Relaxed structures from a DFT study of rutile TiO2; (001) film strained 25% of the way to the lattice of MoO2

They can include metastable forms, forms that only their symmetry keeps from distorting, and reference structures, such as a clean host or a free molecule. Many lattices were held, and may come from another functional. Learned potentials proposed many of the starting structures, and made any amorphous part.

A crystal, started in the rutile structure (TiO2), relaxed in PBEsol while clamped as a (001) film:
{"group": "P4_2nm", "cell": {"a": 4.656, "c": 2.918}, "sites": [["O", "4c", 0.1951, 0.8049, 0.5093], ["Ti", "2a", 0, 0, 0.9863]]}

A crystal, started in the rutile structure (TiO2), relaxed in PBEsol while clamped as a (001) film:
{"group": "Imma", "cell": {"a": 6.585, "b": 11.664, "c": 6.585}, "sites": [["O", "8f", 0.1948, 0, 0], ["O", "8h", 0, 0.1246, 0.6947], ["O", "8h", 0, 0.1251, 0.3057], ["O", "8i", 0.1947, 0.25, 0.9999], ["Ti", "4b", 0, 0, 0.5], ["Ti", "4e", 0, 0.25, 0.5143], ["Ti", "8h", 0, 0.125, 0.0121]]}

A crystal, started in the rutile structure (TiO2), relaxed in PBEsol while clamped as a (001) film:
{"group": "I2_12_12_1", "cell": {"a": 6.585, "b": 6.585, "c": 11.674}, "sites": [["O", "4b", 0.25, 0.3055, 0.5], ["O", "4b", 0.25, 0.306, 0], ["O", "8d", 0.0553, 0.0001, 0.8754], ["O", "8d", 0.0557, 0.0002, 0.375], ["O", "8d", 0.25, 0.3052, 0.2497], ["Ti", "4a", 0.2347, 0, 0.75], ["Ti", "4b", 0.25, 0.0175, 0], ["Ti", "8d", 0.237, 0.4895, 0.3747]]}

A crystal, started in the rutile structure (TiO2), relaxed in r2SCAN+rVV10 while clamped as a (001) film:
{"group": "I2_12_12_1", "cell": {"a": 6.576, "b": 6.576, "c": 11.712}, "sites": [["O", "4b", 0.25, 0.3052, 0.5], ["O", "4b", 0.25, 0.3056, 0], ["O", "8d", 0.0551, 0.0002, 0.8752], ["O", "8d", 0.0554, 0.0001, 0.375], ["O", "8d", 0.2499, 0.3051, 0.2499], ["Ti", "4a", 0.2376, 0, 0.75], ["Ti", "4b", 0.25, 0.014, 0], ["Ti", "8d", 0.2397, 0.4914, 0.3748]]}

A crystal, started in the rutile structure (TiO2), relaxed in LDA while clamped as a (001) film:
{"group": "I2_12_12_1", "cell": {"a": 6.53, "b": 6.53, "c": 11.575}, "sites": [["O", "4b", 0.25, 0.3043, 0.5], ["O", "4b", 0.25, 0.3051, 0], ["O", "8d", 0.0544, 0.0001, 0.6248], ["O", "8d", 0.0549, 0.0001, 0.3748], ["O", "8d", 0.2498, 0.3046, 0.7503], ["Ti", "4a", 0.2433, 0, 0.75], ["Ti", "4b", 0.25, 0.0074, 0], ["Ti", "8d", 0.2445, 0.4955, 0.375]]}
